Relaxed structures from a DFT study of the reaction GeH3SiH3(g) → GeH3* + SiH3* (dissociative adsorption) at two bonded surface atoms (bare Si and bare Si) on otherwise H-covered Si(110)

They can include metastable forms, forms that only their symmetry keeps from distorting, and reference structures, such as a clean host or a free molecule. Many lattices were held, and may come from another functional. Learned potentials proposed many of the starting structures, and made any amorphous part.

A slab (1 Ge, 28 H and 61 Si atoms), relaxed in r2SCAN+rVV10 with the first 24 atoms held:
90
Lattice="11.5311 0 0 0 10.8716 0 0 0 27.5" pbc="T T F"
H 0 0.499 6
H 3.844 0.499 6
H 7.687 0.499 6
H 1.922 3.578 6
H 5.766 3.578 6
H 9.609 3.578 6
H 0 5.934 6
H 3.844 5.934 6
H 7.687 5.934 6
H 1.922 9.014 6
H 5.766 9.014 6
H 9.609 9.014 6
Si 0 1.359 7.217
Si 3.844 1.359 7.217
Si 7.687 1.359 7.217
Si 1.922 2.718 7.217
Si 5.766 2.718 7.217
Si 9.609 2.718 7.217
Si 0 6.795 7.217
Si 3.844 6.795 7.217
Si 7.687 6.795 7.217
Si 1.922 8.154 7.217
Si 5.766 8.154 7.217
Si 9.609 8.154 7.217
Si 3.842 0.002 9.131
Si 1.922 4.074 9.128
Si 5.765 4.084 9.124
Si 9.612 4.079 9.127
Si 0.004 5.436 9.13
Si 3.84 5.436 9.127
Si 7.689 5.435 9.128
Si 1.922 9.516 9.127
Si 5.762 9.515 9.127
Si 9.609 9.513 9.128
Si 0 10.87 9.128
Si 7.686 10.868 9.125
Si 0.005 1.356 11.046
Si 7.687 1.359 11.04
Si 1.927 2.716 11.045
Si 5.755 2.707 11.032
Si 9.612 2.712 11.039
Si 0.007 6.797 11.048
Si 3.839 6.804 11.038
Si 7.682 6.798 11.044
Si 9.612 8.147 11.042
Si 5.761 8.158 11.047
Si 3.839 1.344 11.063
Si 1.924 8.17 11.053
Si 5.749 4.107 12.942
Si 9.611 4.078 12.949
Si 7.69 10.843 12.94
Si 0.007 0.002 12.969
Si 3.861 0.053 13.033
Si 1.918 4.056 12.974
Si 0.007 5.43 12.961
Si 3.817 5.444 12.953
Si 7.693 5.434 12.961
Si 1.945 9.534 12.973
Si 5.747 9.517 12.966
Si 9.625 9.506 12.959
Si 5.596 2.433 14.574
Si 7.676 1.365 14.835
Si 0.014 1.384 14.868
Si 1.997 2.653 14.854
Si 9.605 2.711 14.853
Si 0.004 6.799 14.867
Si 3.836 6.811 14.864
Si 7.685 6.807 14.863
Si 5.762 8.147 14.875
Si 9.614 8.14 14.869
Si 1.916 8.155 14.874
Si 3.781 1.122 15.157
H 5.652 3.667 15.953
H 7.617 0.513 16.062
H 11.516 0.506 16.079
H 1.951 3.547 16.058
H 9.585 3.584 16.067
H 0.005 5.932 16.085
H 3.829 5.925 16.07
H 7.692 5.929 16.077
H 1.907 9.004 16.104
H 5.774 9.006 16.098
H 9.606 9.012 16.084
H 7.46 3.489 17.527
Si 5.991 3.666 17.462
H 5.614 5.038 17.88
H 5.29 0.595 18.274
H 3.297 2.125 18.385
Ge 4.793 1.988 18.621
H 5.088 2.274 20.098

A slab (1 Ge, 28 H and 61 Si atoms), relaxed in r2SCAN+rVV10 with the first 24 atoms held:
90
Lattice="11.5311 0 0 0 10.8716 0 0 0 27.5" pbc="T T F"
H 0 0.499 6
H 3.844 0.499 6
H 7.687 0.499 6
H 1.922 3.578 6
H 5.766 3.578 6
H 9.609 3.578 6
H 0 5.934 6
H 3.844 5.934 6
H 7.687 5.934 6
H 1.922 9.014 6
H 5.766 9.014 6
H 9.609 9.014 6
Si 0 1.359 7.217
Si 3.844 1.359 7.217
Si 7.687 1.359 7.217
Si 1.922 2.718 7.217
Si 5.766 2.718 7.217
Si 9.609 2.718 7.217
Si 0 6.795 7.217
Si 3.844 6.795 7.217
Si 7.687 6.795 7.217
Si 1.922 8.154 7.217
Si 5.766 8.154 7.217
Si 9.609 8.154 7.217
Si 3.846 0.004 9.136
Si 7.685 0 9.127
Si 1.927 4.076 9.128
Si 5.764 4.075 9.135
Si 9.608 4.078 9.125
Si 0.002 5.431 9.125
Si 3.845 5.435 9.127
Si 7.686 5.433 9.124
Si 1.925 9.516 9.124
Si 5.765 9.514 9.128
Si 9.609 9.517 9.124
Si 0.002 10.87 9.125
Si 0.004 1.368 11.034
Si 7.68 1.358 11.045
Si 1.931 2.717 11.046
Si 9.605 2.71 11.035
Si 0 6.794 11.036
Si 3.846 6.796 11.043
Si 7.689 6.797 11.036
Si 1.923 8.153 11.037
Si 5.767 8.152 11.044
Si 9.611 8.155 11.036
Si 3.85 1.353 11.068
Si 5.763 2.724 11.067
Si 0.003 0.016 12.949
Si 7.7 5.433 12.948
Si 11.525 5.421 12.942
Si 1.912 9.52 12.947
Si 9.618 9.526 12.943
Si 1.925 4.081 12.958
Si 5.766 4.098 12.988
Si 9.609 4.062 12.951
Si 3.839 5.452 12.971
Si 5.772 9.493 12.977
Si 3.85 10.853 12.993
Si 7.687 10.865 12.959
Si 7.728 6.8 14.847
Si 11.517 6.786 14.84
Si 1.88 8.149 14.84
Si 9.625 8.161 14.843
Si 0.009 1.373 14.866
Si 3.856 1.36 14.899
Si 7.679 1.366 14.86
Si 1.937 2.71 14.861
Si 5.765 2.728 14.898
Si 9.607 2.704 14.867
Si 3.812 6.83 14.878
Si 5.785 8.11 14.887
H 0.013 0.491 16.074
H 7.672 0.502 16.08
H 1.94 3.575 16.08
H 9.6 3.584 16.075
H 7.825 5.93 16.055
H 11.519 5.929 16.065
H 3.729 5.952 16.081
H 1.796 9.009 16.055
H 5.851 8.988 16.093
H 9.633 9.019 16.067
Si 5.757 3.769 17.015
H 5.799 5.247 16.971
Ge 3.898 0.333 17.067
H 3.692 9.696 17.075
H 5.245 0.627 17.734
H 4.519 3.372 17.735
H 6.931 3.284 17.787
H 2.8 0.977 17.917

A slab (1 Ge, 28 H and 61 Si atoms), relaxed in r2SCAN+rVV10 with the first 24 atoms held:
90
Lattice="11.5311 0 0 0 10.8716 0 0 0 27.5" pbc="T T F"
H 0 0.499 6
H 3.844 0.499 6
H 7.687 0.499 6
H 1.922 3.578 6
H 5.766 3.578 6
H 9.609 3.578 6
H 0 5.934 6
H 3.844 5.934 6
H 7.687 5.934 6
H 1.922 9.014 6
H 5.766 9.014 6
H 9.609 9.014 6
Si 0 1.359 7.217
Si 3.844 1.359 7.217
Si 7.687 1.359 7.217
Si 1.922 2.718 7.217
Si 5.766 2.718 7.217
Si 9.609 2.718 7.217
Si 0 6.795 7.217
Si 3.844 6.795 7.217
Si 7.687 6.795 7.217
Si 1.922 8.154 7.217
Si 5.766 8.154 7.217
Si 9.609 8.154 7.217
Si 0.001 -0.001 9.128
Si 3.843 0.003 9.132
Si 1.923 4.074 9.129
Si 5.766 4.083 9.125
Si 9.612 4.078 9.127
Si 0.005 5.435 9.129
Si 3.84 5.435 9.127
Si 7.69 5.435 9.128
Si 1.923 9.516 9.126
Si 5.763 9.515 9.127
Si 9.61 9.513 9.128
Si 7.687 10.869 9.125
Si 0.006 1.356 11.047
Si 7.688 1.358 11.042
Si 1.928 2.715 11.046
Si 5.757 2.706 11.034
Si 9.613 2.712 11.039
Si 0.009 6.796 11.048
Si 3.84 6.804 11.037
Si 7.685 6.799 11.043
Si 9.614 8.147 11.041
Si 5.762 8.158 11.047
Si 3.839 1.343 11.066
Si 1.924 8.168 11.051
Si 5.753 4.112 12.94
Si 9.614 4.078 12.95
Si 7.692 10.841 12.94
Si 0.009 0.001 12.97
Si 3.859 0.05 13.035
Si 1.921 4.055 12.976
Si 0.01 5.429 12.962
Si 3.819 5.444 12.952
Si 7.697 5.435 12.96
Si 1.946 9.532 12.972
Si 5.748 9.517 12.965
Si 9.627 9.505 12.958
Si 5.607 2.453 14.59
Si 7.678 1.364 14.832
Si 0.019 1.384 14.869
Si 2.004 2.653 14.856
Si 9.608 2.709 14.853
Si 0.006 6.799 14.868
Si 3.839 6.811 14.862
Si 7.689 6.807 14.862
Si 5.766 8.146 14.872
Si 9.616 8.14 14.868
Si 1.919 8.154 14.874
Si 3.793 1.127 15.152
H 5.673 3.637 15.924
H 7.615 0.517 16.064
H 11.519 0.507 16.081
H 1.951 3.55 16.059
H 9.587 3.582 16.067
H 0.006 5.932 16.086
H 3.834 5.925 16.07
H 7.695 5.928 16.076
H 1.912 9.004 16.103
H 5.777 9.001 16.098
H 9.608 9.013 16.083
H 7.511 3.421 17.546
Ge 5.993 3.572 17.509
H 5.601 4.991 17.919
H 5.307 0.517 18.241
H 3.326 1.989 18.319
Si 4.772 1.849 18.583
H 5.041 2.14 20.019

A slab (1 Ge, 28 H and 61 Si atoms), relaxed in r2SCAN+rVV10 with the first 24 atoms held:
90
Lattice="11.5311 0 0 0 10.8716 0 0 0 27.5" pbc="T T F"
H 0 0.499 6
H 3.844 0.499 6
H 7.687 0.499 6
H 1.922 3.578 6
H 5.766 3.578 6
H 9.609 3.578 6
H 0 5.934 6
H 3.844 5.934 6
H 7.687 5.934 6
H 1.922 9.014 6
H 5.766 9.014 6
H 9.609 9.014 6
Si 0 1.359 7.217
Si 3.844 1.359 7.217
Si 7.687 1.359 7.217
Si 1.922 2.718 7.217
Si 5.766 2.718 7.217
Si 9.609 2.718 7.217
Si 0 6.795 7.217
Si 3.844 6.795 7.217
Si 7.687 6.795 7.217
Si 1.922 8.154 7.217
Si 5.766 8.154 7.217
Si 9.609 8.154 7.217
Si 3.841 0.004 9.134
Si 1.923 4.073 9.129
Si 5.765 4.082 9.125
Si 9.613 4.078 9.129
Si 0.006 5.436 9.13
Si 3.84 5.435 9.128
Si 7.689 5.433 9.125
Si 1.923 9.516 9.128
Si 5.76 9.516 9.126
Si 9.61 9.514 9.127
Si 0 10.87 9.128
Si 7.686 10.868 9.123
Si 0.006 1.353 11.048
Si 7.687 1.357 11.039
Si 1.928 2.714 11.045
Si 5.755 2.705 11.034
Si 9.613 2.709 11.04
Si 0.009 6.797 11.048
Si 3.837 6.804 11.039
Si 7.682 6.801 11.034
Si 9.614 8.146 11.039
Si 5.758 8.16 11.047
Si 3.839 1.34 11.073
Si 1.924 8.173 11.058
Si 5.746 4.108 12.94
Si 7.691 5.431 12.943
Si 7.693 10.838 12.935
Si 0.008 0 12.973
Si 1.917 4.054 12.973
Si 9.609 4.076 12.951
Si 0.006 5.427 12.96
Si 3.815 5.443 12.953
Si 1.951 9.536 12.983
Si 5.746 9.519 12.966
Si 9.627 9.502 12.956
Si 3.863 0.061 13.055
Si 5.606 2.455 14.593
Si 7.67 1.357 14.826
Si 7.69 6.803 14.839
Si 0.008 1.386 14.87
Si 1.991 2.655 14.856
Si 9.593 2.707 14.855
Si 0.006 6.794 14.867
Si 3.842 6.807 14.866
Si 1.919 8.15 14.882
Si 5.768 8.143 14.871
Si 9.617 8.136 14.866
Si 3.789 1.139 15.183
H 5.845 3.69 15.911
H 1.914 3.562 16.048
H 7.702 5.899 16.034
H 7.611 0.508 16.055
H 11.512 0.507 16.08
H 9.552 3.573 16.076
H 0.003 5.927 16.086
H 3.848 5.92 16.075
H 1.91 8.995 16.113
H 5.787 8.995 16.098
H 9.599 9.004 16.083
Ge 5.541 3.58 17.491
H 4.02 3.521 17.554
H 6.15 2.238 17.879
H 6.027 6.712 18.013
H 7.993 5.35 18.525
Si 6.519 5.444 18.594
H 6.074 5.328 20.006

A slab (1 Ge, 28 H and 61 Si atoms), relaxed in r2SCAN+rVV10 with the first 24 atoms held:
90
Lattice="11.5311 0 0 0 10.8716 0 0 0 27.5" pbc="T T F"
H 0 0.499 6
H 3.844 0.499 6
H 7.687 0.499 6
H 1.922 3.578 6
H 5.766 3.578 6
H 9.609 3.578 6
H 0 5.934 6
H 3.844 5.934 6
H 7.687 5.934 6
H 1.922 9.014 6
H 5.766 9.014 6
H 9.609 9.014 6
Si 0 1.359 7.217
Si 3.844 1.359 7.217
Si 7.687 1.359 7.217
Si 1.922 2.718 7.217
Si 5.766 2.718 7.217
Si 9.609 2.718 7.217
Si 0 6.795 7.217
Si 3.844 6.795 7.217
Si 7.687 6.795 7.217
Si 1.922 8.154 7.217
Si 5.766 8.154 7.217
Si 9.609 8.154 7.217
Si 0 -0.001 9.128
Si 3.841 0.004 9.134
Si 1.923 4.073 9.128
Si 5.765 4.083 9.123
Si 9.613 4.079 9.128
Si 0.006 5.436 9.13
Si 3.84 5.436 9.127
Si 7.689 5.434 9.125
Si 1.923 9.516 9.128
Si 5.761 9.517 9.126
Si 9.61 9.514 9.127
Si 7.686 10.868 9.123
Si 0.006 1.355 11.047
Si 7.687 1.358 11.039
Si 1.928 2.715 11.045
Si 5.755 2.705 11.031
Si 9.613 2.71 11.04
Si 0.009 6.798 11.049
Si 3.837 6.805 11.038
Si 7.682 6.802 11.035
Si 9.614 8.147 11.039
Si 5.759 8.159 11.046
Si 3.839 1.341 11.072
Si 1.925 8.174 11.057
Si 5.747 4.108 12.935
Si 7.692 5.431 12.943
Si 7.692 10.839 12.935
Si 0.007 0.003 12.972
Si 1.917 4.055 12.973
Si 9.611 4.077 12.951
Si 0.007 5.429 12.961
Si 3.816 5.443 12.952
Si 1.949 9.539 12.98
Si 5.745 9.519 12.965
Si 9.627 9.504 12.956
Si 3.862 0.062 13.054
Si 5.609 2.457 14.591
Si 7.673 1.359 14.825
Si 7.689 6.804 14.839
Si 0.011 1.388 14.87
Si 1.995 2.657 14.856
Si 9.596 2.71 14.856
Si 0.006 6.797 14.867
Si 3.839 6.809 14.862
Si 5.767 8.143 14.87
Si 9.616 8.138 14.865
Si 1.918 8.153 14.878
Si 3.793 1.14 15.183
H 5.845 3.719 15.879
H 1.917 3.565 16.048
H 7.704 5.901 16.035
H 7.612 0.509 16.053
H 11.513 0.508 16.08
H 9.552 3.576 16.077
H 0.003 5.931 16.086
H 3.839 5.922 16.071
H 1.912 8.998 16.111
H 5.786 8.995 16.097
H 9.596 9.004 16.084
H 4.009 3.518 17.507
Ge 5.527 3.616 17.457
H 6.165 2.292 17.867
H 5.953 6.766 17.951
H 7.923 5.441 18.546
Si 6.446 5.511 18.56
H 5.955 5.402 19.959
